Relaxed structures: I4/mmm Th2N2Te(101) on P-1 In4Sn3O12(001)

4 cells of Th2N2Te(101) on 3 of In4Sn3O12(001), with [010] along [110]; the film is strained by +3.8% and −1.7% in the plane and +0.0% along its normal. The learned potential PET-MAD placed the film on the substrate, for up to three pairs of terminations. DFT then relaxed up to 6 Å on each side of the interface, with the rest of the substrate held and the rest of the film rigid, and the same atoms of each slab alone.

The interface (In48N40O144Sn36Te20Th40), relaxed in r2SCAN+rVV10:
328
Lattice="5.1666 6.1835 0 -13.3661 6.1835 0 0 0 56" pbc="T T F"
O -13.145 6.441 6.61
O -6.968 6.441 6.61
O -0.79 6.441 6.61
O -3.29 1.635 6.741
O -10.478 7.819 6.741
O -4.301 7.819 6.741
Sn -1.435 1.059 7.144
Sn -8.624 7.242 7.144
Sn -2.446 7.242 7.144
O -1.175 3.173 7.341
O -8.364 9.357 7.341
O -2.186 9.357 7.341
In -3.239 3.551 7.648
In 2.939 3.551 7.648
In -4.25 9.735 7.648
O -9.763 5.561 7.95
O -3.585 5.561 7.95
O 2.593 5.561 7.95
In -11.782 6.718 8.184
In -5.605 6.718 8.184
In 0.573 6.718 8.184
O -4.769 2.676 8.742
O 1.408 2.676 8.742
O -5.78 8.859 8.742
O -0.877 1.22 9.112
O -8.065 7.404 9.112
O -1.887 7.404 9.112
Sn -6.633 3.22 9.273
Sn -0.455 3.22 9.273
Sn -7.644 9.403 9.273
O -6.379 5.202 9.511
O -0.201 5.202 9.511
O -7.39 11.386 9.511
O -2.459 3.621 9.831
O -9.647 9.805 9.831
O -3.47 9.805 9.831
In -8.941 5.779 10.091
In -2.764 5.779 10.091
In 3.414 5.779 10.091
O -10.73 6.997 10.28
O -4.552 6.997 10.28
O 1.626 6.997 10.28
Sn -3.785 2.646 11.151
O -5.853 3.021 11.163
O 0.324 3.021 11.163
Sn -10.973 8.829 11.151
Sn -4.796 8.829 11.151
O -6.864 9.204 11.163
In -11.96 5.579 11.592
In -5.782 5.579 11.592
In 0.395 5.579 11.592
O -10.047 4.69 11.804
O -3.869 4.69 11.804
O 2.308 4.69 11.804
O -7.839 6.209 11.808
O -1.661 6.209 11.808
O 4.517 6.209 11.808
O -2.318 2.848 12.705
O -11.715 7.512 12.701
O -5.538 7.512 12.701
O 0.64 7.512 12.701
O -9.507 9.031 12.705
O -3.329 9.031 12.705
In -0.429 1.951 12.883
In -7.617 8.135 12.883
In -1.44 8.135 12.883
O -6.503 4.611 13.418
O -0.325 4.611 13.418
Sn -8.591 4.865 13.365
Sn -2.413 4.865 13.365
Sn 3.765 4.865 13.365
O -7.514 10.794 13.418
O -8.9 6.713 14.171
O -2.722 6.713 14.171
O 3.455 6.713 14.171
In -3.554 1.77 14.49
In -10.743 7.953 14.49
In -4.565 7.953 14.49
O -3.75 3.975 14.679
O 2.428 3.975 14.679
O -4.761 10.158 14.679
O 0.267 2.336 14.926
O -6.922 8.519 14.926
O -0.744 8.519 14.926
Sn -5.685 4.346 15.304
Sn 0.493 4.346 15.304
Sn -6.696 10.529 15.304
O -11.493 6.324 15.744
O -5.316 6.324 15.744
O 0.862 6.324 15.744
O -7.595 4.826 15.813
O -1.417 4.826 15.813
O -8.606 11.009 15.813
In -0.678 0.782 16.079
In -7.866 6.966 16.079
In -1.689 6.966 16.079
O -2.539 1.979 16.39
O -9.727 8.162 16.39
O -3.55 8.162 16.39
In -2.762 3.92 17.161
O -4.935 4.09 17.224
O 1.243 4.09 17.224
In -9.95 10.104 17.161
In -3.773 10.104 17.161
O -5.946 10.274 17.224
Sn -10.882 6.848 17.67
Sn -4.705 6.848 17.67
Sn 1.473 6.848 17.67
O 0.477 1.328 17.772
O -9.05 6 17.818
O -2.873 6 17.818
O 3.305 6 17.818
O -6.712 7.511 17.772
O -0.534 7.511 17.772
O -3.57 2.441 18.816
O -7.41 3.953 18.77
O -1.232 3.953 18.77
O -10.759 8.625 18.816
O -4.581 8.625 18.816
O -8.421 10.136 18.77
Sn -5.578 3.104 18.918
Sn 0.6 3.104 18.918
Sn -6.589 9.287 18.918
O -11.525 5.862 19.364
O -5.347 5.862 19.364
O 0.83 5.862 19.364
In -7.521 6.032 19.427
In -1.343 6.032 19.427
In 4.834 6.032 19.427
O -0.555 1.79 20.197
O -7.743 7.973 20.197
O -1.566 7.973 20.197
In -2.416 2.986 20.509
In -9.604 9.17 20.509
In -3.427 9.17 20.509
O -4.967 3.628 20.844
O 1.211 3.628 20.844
O -8.865 5.126 20.775
O -2.688 5.126 20.775
O 3.49 5.126 20.775
O -5.978 9.812 20.844
Sn -10.775 5.607 21.284
Sn -4.597 5.607 21.284
Sn 1.58 5.607 21.284
O -10.549 7.616 21.662
O -4.371 7.616 21.662
O 1.806 7.616 21.662
O -12.71 5.978 21.909
O -6.532 5.978 21.909
O -0.355 5.978 21.909
In 0.461 1.999 22.098
In -6.728 8.183 22.098
In -0.55 8.183 22.098
O -1.382 3.239 22.417
O -8.571 9.423 22.417
O -2.393 9.423 22.417
Sn -7.869 5.087 23.223
Sn -1.692 5.087 23.223
O -9.957 5.342 23.17
O -3.78 5.342 23.17
O 2.398 5.342 23.17
Sn -8.88 11.271 23.223
In -2.665 1.818 23.705
In -9.854 8.001 23.705
In -3.676 8.001 23.705
O -0.776 0.921 23.883
O -4.745 2.44 23.887
O 1.433 2.44 23.887
O -7.964 7.104 23.883
O -1.787 7.104 23.883
O -5.756 8.623 23.887
O -0.165 5.244 24.731
O -2.439 3.762 24.756
O -6.426 5.237 24.762
O -9.586 9.919 24.819
O -3.489 9.928 24.758
O -7.428 11.454 24.78
In -4.506 4.377 25
In 1.737 4.39 24.99
In -5.562 10.537 24.958
Sn 0.689 1.105 25.402
Sn -6.51 7.264 25.417
Sn -0.306 7.311 25.438
O -4.447 6.939 25.474
O -10.611 7.033 25.518
O 1.78 7.009 25.476
O -5.798 2.964 26.247
O 0.537 2.955 26.299
O -6.818 9.096 26.323
In -1.265 4.234 26.417
In -7.631 4.148 26.505
O -1.692 6.318 26.544
In -8.685 10.341 26.7
O -7.823 6.37 26.752
O 4.57 6.421 26.8
O -10.09 4.733 27
O 2.413 4.813 27.031
O -3.833 4.686 27.107
Sn -9.784 6.712 27.377
Sn -3.514 6.664 27.353
Sn 2.547 6.867 27.382
O -1.988 2.665 27.584
O -3.383 8.702 27.609
O 0.629 7.335 27.823
O -9.498 8.699 27.837
O -5.38 7.059 27.975
O -11.612 7.199 28.078
In -5.585 9.24 28.128
In 1.556 3.182 28.206
In -4.847 3.259 28.298
O -6.825 4.266 28.449
O -0.267 4.743 28.555
O -8.011 10.643 28.815
In 0.067 0.322 28.985
In -6.911 6.228 29.082
O -9.061 6.329 29.235
O -2.572 6.699 29.222
O 3.148 6.553 29.306
Sn -1.646 3.595 29.431
O -7.013 8.363 29.463
In -0.335 6.647 29.605
Sn -2.675 8.766 29.597
O -0.044 2.316 29.736
O -3.438 2.931 29.865
Sn -8.961 9.041 29.859
O 2.516 3.572 30.027
O -0.783 8.624 29.994
O -4.44 9.572 30.025
Th -2.294 1.413 31.39
Th -9.519 5.58 31.373
N 0.838 6.566 31.426
N -1.472 3.889 31.524
Th 0.835 4.25 31.555
N -8.685 7.951 31.638
Th -6.193 8.435 31.657
Te -6.255 5.144 31.797
N -6.194 10.632 31.959
Te -3.047 7.828 32.819
Te 0.974 1.521 33.016
Te 3.631 4.857 33.05
N -2.885 2.17 33.524
N -0.072 5.141 33.648
Th -2.226 4.399 33.704
N -9.489 5.63 33.726
Th 0.214 7.369 33.838
N -6.831 8.576 33.836
Th -8.992 7.864 34.101
Th -6.486 10.912 34.179
Th -1.542 1.187 35.326
Th -8.175 4.398 35.284
Th 1.111 4.205 35.38
Th -5.525 7.439 35.371
N -1.123 3.451 35.611
N 1.453 6.558 35.634
N -7.705 6.625 35.69
N -5.098 9.717 35.702
Te -4.804 4.077 36.635
Te -11.487 7.169 36.635
Te -2.221 7.169 36.635
Te -8.904 10.261 36.635
N -1.856 1.546 37.61
N -8.539 4.638 37.61
N 0.728 4.638 37.61
N -5.955 7.73 37.61
Th -1.425 3.787 37.984
Th -8.109 6.879 37.984
Th 1.158 6.879 37.984
Th -5.525 9.971 37.984
Th -0.535 0.46 39.2
Th -7.218 3.552 39.2
Th 2.048 3.552 39.2
Th -4.635 6.644 39.2
N -0.106 2.698 39.575
N -6.789 5.79 39.575
N 2.477 5.79 39.575
N -4.206 8.882 39.575
Te -3.842 3.249 40.544
Te -10.525 6.341 40.544
Te -1.259 6.341 40.544
Te -7.942 9.433 40.544
N -0.893 0.719 41.519
N -7.576 3.81 41.519
N 1.69 3.81 41.519
N -4.993 6.902 41.519
Th -0.463 2.96 41.893
Th -7.146 6.051 41.893
Th 2.12 6.051 41.893
Th -4.563 9.143 41.893
Th -3.673 5.816 43.109
Th -10.356 8.908 43.109
Th -1.089 8.908 43.109
Th -7.772 11.999 43.109
N 0.856 1.871 43.484
N -5.827 4.962 43.484
N 3.44 4.962 43.484
N -3.244 8.054 43.484
Te -2.88 2.422 44.453
Te -9.563 5.513 44.453
Te -0.296 5.513 44.453
Te -6.98 8.605 44.453
N -4.04 6.102 45.419
N -10.723 9.194 45.419
N -1.456 9.194 45.419
N -8.14 12.286 45.419
Th 0.445 2.22 45.703
Th -6.239 5.312 45.703
Th 3.028 5.312 45.703
Th -3.655 8.404 45.703
Th -2.775 5.04 47.123
Th -9.458 8.132 47.123
Th -0.192 8.132 47.123
Th -6.875 11.224 47.123
N -4.936 4.223 47.372
N -11.619 7.315 47.372
N -2.353 7.315 47.372
N -9.036 10.406 47.372
Te -2.006 1.675 48.307
Te -8.689 4.767 48.307
Te 0.578 4.767 48.307
Te -6.105 7.859 48.307
N -3.456 5.615 49.343
N -10.139 8.707 49.343
N -0.872 8.707 49.343
N -7.556 11.799 49.343
Th 1.183 1.608 49.414
Th -5.5 4.7 49.414
Th 3.767 4.7 49.414
Th -2.917 7.792 49.414
